Relaxed structures from a DFT study of interstitial N at the coincidence interface of Al-terminated θ-CuAl2(001) with Ti(0001)

They can include metastable forms and reference structures, such as a clean host or a free molecule. Learned potentials proposed many of the starting structures, and made any amorphous part.

A slab (Al60Cu30Ti60, net moment 11.6 μB), relaxed in r2SCAN with the first 33 atoms held:
150
Lattice="6.0007 6.0007 0 -12.0015 6.0007 0 0 0 32.61" pbc="T T F"
Ti -7.492 8.605 13.248
Ti 0.922 6.165 13.272
Ti -0.301 1.353 13.446
Ti -3.84 4.972 13.382
Ti 3.599 5.186 13.503
Ti -0.138 8.637 13.491
Ti -2.746 9.723 13.536
Ti -0.957 4.064 13.693
Ti -9.323 6.45 13.74
Ti -4.796 7.582 13.754
Ti 1.766 3.114 14.02
Ti -6.548 5.341 14.112
Ti -2.065 6.854 14.126
Ti -3.009 1.9 14.181
Ti -5.499 10.45 14.173
Cu -2.578 4.207 15.581
Cu 0.561 7.338 15.555
Cu -8.02 9.751 15.587
Al -4.906 3.702 15.719
Cu -11.01 6.674 15.705
Al -6.831 7.6 15.739
Al 1.985 5.353 15.826
Al -0.518 2.738 15.978
Al -9.131 5.097 15.972
Al 4.624 6.164 15.962
Al -4.099 6.186 16.127
Cu -3.94 8.69 16.074
Al -1.425 8.85 16.081
Al -0.828 5.589 16.41
Cu -6.556 5.29 16.787
Al -9.556 8.259 16.788
Al -5.887 10.033 16.922
Al -3.26 1.994 16.977
Ti 2.509 6.613 6.647
Ti -5.843 9.056 6.646
Ti 1.332 1.817 6.668
Ti -4.193 3.484 6.724
Ti -7.095 4.25 6.666
Ti 0.614 4.67 6.684
Ti -2.306 5.4 6.714
Ti 5.44 5.878 6.708
Ti -7.752 7.101 6.731
Ti -3.01 8.277 6.72
Ti -1.327 2.497 6.993
Ti -4.959 6.116 7.021
Ti -0.168 7.321 7.038
Ti 3.446 3.734 7.098
Ti -9.765 4.942 7.076
Ti -3.251 2.206 8.933
Ti -5.833 3.255 8.899
Ti 1.523 3.357 8.939
Ti -1.035 4.419 8.908
Ti 3.805 5.668 8.89
Ti -9.416 6.843 8.945
Ti -4.644 8.033 8.935
Ti -6.858 5.782 8.97
Ti -2.096 6.976 8.959
Ti -5.664 10.589 8.985
Ti 1.13 6.03 9.149
Ti -0.094 1.267 9.246
Ti -2.513 9.661 9.205
Ti -3.713 4.865 9.269
Ti -7.275 8.451 9.269
Ti -0.296 7.466 11.002
Ti 3.284 3.907 11.059
Ti -9.889 5.066 11.232
Ti -5.096 6.301 11.232
Ti -1.516 2.685 11.253
Ti -6.739 4.15 11.431
Ti 2.897 6.59 11.366
Ti -4.196 3.044 11.505
Ti 0.662 4.229 11.453
Ti -1.856 5.359 11.455
Ti 5.447 5.45 11.513
Ti -7.741 6.633 11.477
Ti -10.275 7.722 11.482
Ti -5.464 8.974 11.463
Ti -2.945 7.866 11.575
Cu 3.398 4.488 17.821
Cu -5.543 7.425 17.824
Cu 0.266 1.408 17.89
Cu -2.716 4.456 17.905
Cu 0.333 7.376 17.902
Cu -2.449 10.141 17.983
Al -9.604 6.313 18.86
Al -7.692 8.318 18.95
Al -1.661 2.41 19.135
Al -4.707 3.424 19.105
Al 1.291 3.476 19.062
Al -3.661 6.419 19.106
Al 2.391 6.408 19.147
Al -4.552 9.36 19.105
Al -6.598 5.391 19.228
Al -0.645 5.373 19.163
Al -1.684 8.232 19.22
Al -6.548 11.336 19.164
Cu 3.378 4.375 20.234
Cu 0.384 1.389 20.256
Cu -8.647 4.409 20.324
Cu -2.674 4.399 20.297
Cu -5.668 7.442 20.277
Cu 0.376 7.394 20.309
Al -9.617 8.375 21.445
Al -3.599 2.358 21.491
Al -6.601 3.445 21.512
Al -0.607 3.459 21.48
Al 1.302 5.345 21.485
Al -10.675 5.37 21.466
Al -4.714 5.375 21.483
Al -1.693 6.447 21.504
Al 4.311 6.445 21.463
Al -7.715 6.472 21.502
Al -3.605 8.347 21.523
Al -6.612 9.448 21.462
Cu 0.347 1.404 22.657
Cu -8.653 4.405 22.708
Cu -2.663 4.415 22.687
Cu 3.351 4.413 22.66
Cu -5.66 7.416 22.694
Cu 0.354 7.404 22.711
Al -1.71 2.351 23.833
Al 1.305 3.451 23.832
Al -7.713 8.369 23.849
Al -6.6 11.353 23.832
Al -4.712 3.466 23.863
Al -6.604 5.369 23.868
Al -0.597 5.351 23.86
Al -9.604 6.466 23.851
Al -3.601 6.474 23.857
Al 2.403 6.452 23.854
Al -1.698 8.359 23.884
Al -4.709 9.466 23.868
Cu 0.347 1.405 25.114
Cu -2.656 4.409 25.133
Cu 3.345 4.41 25.131
Cu -8.657 4.411 25.166
Cu -5.662 7.423 25.155
Cu 0.354 7.406 25.168
Al -3.547 2.316 26.078
Al -6.552 3.513 26.101
Al -0.584 3.47 26.078
Al 1.256 5.297 26.08
Al -4.723 5.352 26.1
Al -7.755 6.513 26.092
Al -1.733 6.477 26.104
Al 4.283 6.479 26.08
Al -9.598 8.347 26.1
Al -3.569 8.315 26.1
Al -6.582 9.51 26.092
Al -4.741 11.337 26.091

A slab (Al60Cu30NTi60, net moment 8.5 μB), relaxed in r2SCAN with the first 33 atoms held:
151
Lattice="6.0007 6.0007 0 -12.0015 6.0007 0 0 0 32.61" pbc="T T F"
Ti -7.492 8.605 13.248
Ti 0.922 6.165 13.272
Ti -0.301 1.353 13.446
Ti -3.84 4.972 13.382
Ti 3.599 5.186 13.503
Ti -0.138 8.637 13.491
Ti -2.746 9.723 13.536
Ti -0.957 4.064 13.693
Ti -9.323 6.45 13.74
Ti -4.796 7.582 13.754
Ti 1.766 3.114 14.02
Ti -6.548 5.341 14.112
Ti -2.065 6.854 14.126
Ti -3.009 1.9 14.181
Ti -5.499 10.45 14.173
Cu -2.578 4.207 15.581
Cu 0.561 7.338 15.555
Cu -8.02 9.751 15.587
Al -4.906 3.702 15.719
Cu -11.01 6.674 15.705
Al -6.831 7.6 15.739
Al 1.985 5.353 15.826
Al -0.518 2.738 15.978
Al -9.131 5.097 15.972
Al 4.624 6.164 15.962
Al -4.099 6.186 16.127
Cu -3.94 8.69 16.074
Al -1.425 8.85 16.081
Al -0.828 5.589 16.41
Cu -6.556 5.29 16.787
Al -9.556 8.259 16.788
Al -5.887 10.033 16.922
Al -3.26 1.994 16.977
Ti 2.52 7.108 6.444
N 3.175 5.243 6.512
Ti -1.926 5.586 6.458
Ti 5.139 5.755 6.494
Ti -7.811 6.809 6.508
Ti -6.914 4.164 6.584
Ti -2.953 8.312 6.649
Ti 1.255 1.666 6.797
Ti 1.149 4.773 6.812
Ti -5.866 8.783 6.771
Ti -3.872 3.804 6.886
Ti -1.288 2.527 7.043
Ti -9.781 4.899 7.043
Ti -8.452 9.355 7.082
Ti -4.75 6.23 7.195
Ti -0.068 7.366 7.182
Ti 3.604 5.593 8.71
Ti -5.691 3.357 8.927
Ti -0.998 4.489 8.858
Ti -6.782 5.821 8.909
Ti -5.782 10.591 8.856
Ti -3.24 2.215 9.035
Ti 1.488 3.288 8.988
Ti -9.377 6.815 8.957
Ti -2.08 7.014 8.954
Ti -4.5 8.158 9.05
Ti -2.371 9.706 9.145
Ti -0.153 1.178 9.232
Ti 1.098 6.028 9.32
Ti -7.174 8.372 9.349
Ti -3.606 4.881 9.462
Ti 3.304 3.892 11.019
Ti -0.274 7.545 10.983
Ti -1.468 2.733 11.198
Ti -9.908 5.037 11.156
Ti -5.092 6.358 11.217
Ti -6.683 4.183 11.449
Ti 2.949 6.585 11.366
Ti 0.708 4.197 11.511
Ti -1.768 5.403 11.48
Ti -7.749 6.602 11.468
Ti -10.263 7.689 11.487
Ti -5.441 9.003 11.526
Ti -6.558 11.431 11.483
Ti -4.15 3.024 11.585
Ti -2.917 7.902 11.59
Cu 3.398 4.488 17.821
Cu -5.543 7.426 17.824
Cu 0.266 1.409 17.89
Cu -2.715 4.456 17.905
Cu 0.332 7.378 17.902
Cu -2.448 10.142 17.983
Al -9.604 6.312 18.861
Al -7.692 8.318 18.951
Al -1.66 2.41 19.135
Al -4.706 3.425 19.104
Al 1.291 3.477 19.063
Al -3.661 6.419 19.105
Al 2.391 6.409 19.147
Al -4.551 9.36 19.105
Al -6.598 5.392 19.228
Al -0.645 5.374 19.163
Al -1.684 8.233 19.221
Al -6.547 11.337 19.164
Cu 3.378 4.376 20.234
Cu 0.384 1.39 20.256
Cu -8.646 4.41 20.325
Cu -2.673 4.4 20.297
Cu -5.667 7.443 20.277
Cu 0.377 7.395 20.309
Al -9.616 8.376 21.445
Al -3.598 2.359 21.491
Al -6.6 3.446 21.512
Al -0.606 3.46 21.48
Al 1.303 5.346 21.486
Al -10.674 5.371 21.467
Al -4.713 5.376 21.483
Al -1.692 6.448 21.505
Al 4.312 6.446 21.463
Al -7.714 6.473 21.502
Al -3.604 8.348 21.523
Al -6.611 9.449 21.462
Cu 0.348 1.405 22.658
Cu -8.652 4.406 22.709
Cu -2.662 4.415 22.687
Cu 3.351 4.414 22.66
Cu -5.659 7.417 22.694
Cu 0.355 7.404 22.711
Al -1.71 2.351 23.833
Al 1.306 3.452 23.832
Al -7.712 8.37 23.85
Al -6.6 11.353 23.832
Al -4.711 3.466 23.863
Al -6.603 5.371 23.869
Al -0.596 5.351 23.861
Al -9.603 6.467 23.851
Al -3.6 6.475 23.857
Al 2.404 6.453 23.854
Al -1.697 8.36 23.885
Al -4.708 9.467 23.868
Cu 0.349 1.405 25.114
Cu -2.655 4.41 25.134
Cu 3.346 4.411 25.131
Cu -8.656 4.411 25.167
Cu -5.661 7.424 25.155
Cu 0.354 7.407 25.168
Al -3.546 2.317 26.078
Al -6.55 3.515 26.101
Al -0.583 3.471 26.078
Al 1.257 5.298 26.08
Al -4.721 5.354 26.101
Al -7.754 6.513 26.092
Al -1.733 6.478 26.105
Al 4.284 6.48 26.08
Al -9.597 8.348 26.1
Al -3.568 8.316 26.1
Al -6.582 9.511 26.093
Al -4.74 11.338 26.091
